Relaxed point defects in NbTa3As4O20 (P21)

Each is one defect in a periodic cell, named by the atoms that it adds and removes. Nearby atoms may have rearranged, and its site needn't be the most stable one. Unless it was free, the lattice is the bulk crystal's, which may come from another functional.

One O vacancy (As16Nb4O79Ta12), relaxed in r2SCAN:
111
Lattice="10.7589 0 0.0103 0 11.6654 0 10.7484 11.6654 13.4606" pbc="T T T"
O 9.028 5.023 0.305
O 5.001 7.407 0.528
O 10.453 7.464 0.51
Nb 5.421 11.642 0.635
Nb 10.809 11.695 0.634
O 1.086 5.076 0.886
O 6.356 5.133 1.018
As 2.781 4.774 1.283
O 3.842 12.328 1.391
O 9.195 12.312 1.417
As 7.914 4.731 1.507
O 5.249 9.907 1.528
O 10.615 9.958 1.525
O 7.89 3.088 1.844
O 2.571 3.144 1.902
As 5.463 8.284 1.901
As 10.841 8.335 1.892
O 6.511 12.369 1.997
O 11.893 12.432 1.971
O 7.041 7.969 2.349
O 12.408 8.068 2.396
O 2.881 5.628 2.807
Ta 2.741 13.121 2.76
Ta 8.108 13.05 2.789
O 8.324 5.55 2.91
O 4.397 7.972 3.133
O 9.742 7.97 3.093
O 9.755 13.803 3.636
O 4.391 13.75 3.679
O 13.672 11.396 3.82
Ta 13.492 7.183 3.932
O 8.35 11.404 3.874
Ta 8.117 7.225 3.978
O 7.042 13.811 4.385
O 12.411 13.801 4.397
O 11.885 6.557 4.749
O 6.512 6.578 4.76
O 7.91 8.934 4.904
O 13.313 8.914 4.925
As 5.478 14.137 4.881
As 10.843 14.138 4.851
As 13.302 10.56 5.221
O 5.288 15.778 5.173
O 10.656 15.769 5.196
O 14.576 6.442 5.326
O 9.209 6.476 5.334
As 7.93 10.571 5.271
O 6.387 10.975 5.757
O 11.764 10.964 5.763
Ta 5.415 5.832 6.114
Ta 10.821 5.82 6.109
O 10.403 13.314 6.249
O 5.074 13.34 6.298
O 14.438 10.895 6.408
O 9.063 10.823 6.464
O 7.064 16.723 7.03
O 11.103 7.525 7.138
O 12.439 16.716 7.059
O 16.407 7.49 7.204
Ta 10.691 11.678 7.329
Ta 16.04 11.651 7.351
O 9.753 16.823 7.718
O 15.129 16.772 7.727
O 12.269 12.346 8.138
O 6.875 12.322 8.159
As 8.204 16.424 8.203
As 13.582 16.404 8.231
O 16.214 9.94 8.289
O 10.911 9.974 8.3
As 10.737 8.334 8.547
O 8.205 14.779 8.534
As 16.062 8.302 8.631
O 13.558 14.767 8.589
O 9.57 12.392 8.698
O 14.96 12.394 8.713
O 9.152 8.013 9.029
O 14.513 7.972 9.173
Ta 7.986 13.08 9.487
Ta 13.37 13.052 9.516
O 7.845 17.26 9.615
O 13.217 17.222 9.651
O 11.775 19.592 9.781
O 17.181 19.617 9.808
O 11.744 13.762 10.422
O 17.129 13.955 10.382
O 13.17 11.368 10.555
O 18.455 11.468 10.621
Ta 18.934 18.963 10.612
Ta 13.383 18.89 10.718
O 9.069 13.821 11.086
O 14.467 13.786 11.121
O 9.635 18.286 11.496
As 16.026 14.134 11.613
As 10.624 14.151 11.595
O 14.964 18.209 11.589
O 18.999 20.657 11.562
O 13.531 20.589 11.662
O 10.787 15.802 11.857
As 13.563 10.578 11.984
As 18.942 10.624 11.993
O 17.746 18.174 12.042
O 16.06 15.761 12.099
O 12.28 18.135 12.059
O 20.491 11.04 12.443
O 15.115 10.946 12.467
Nb 16.251 17.569 12.792
Nb 10.734 17.445 12.931
O 16.491 13.272 12.974
O 11.022 13.385 13.032
O 17.824 22.467 13.209
O 12.428 22.573 13.154
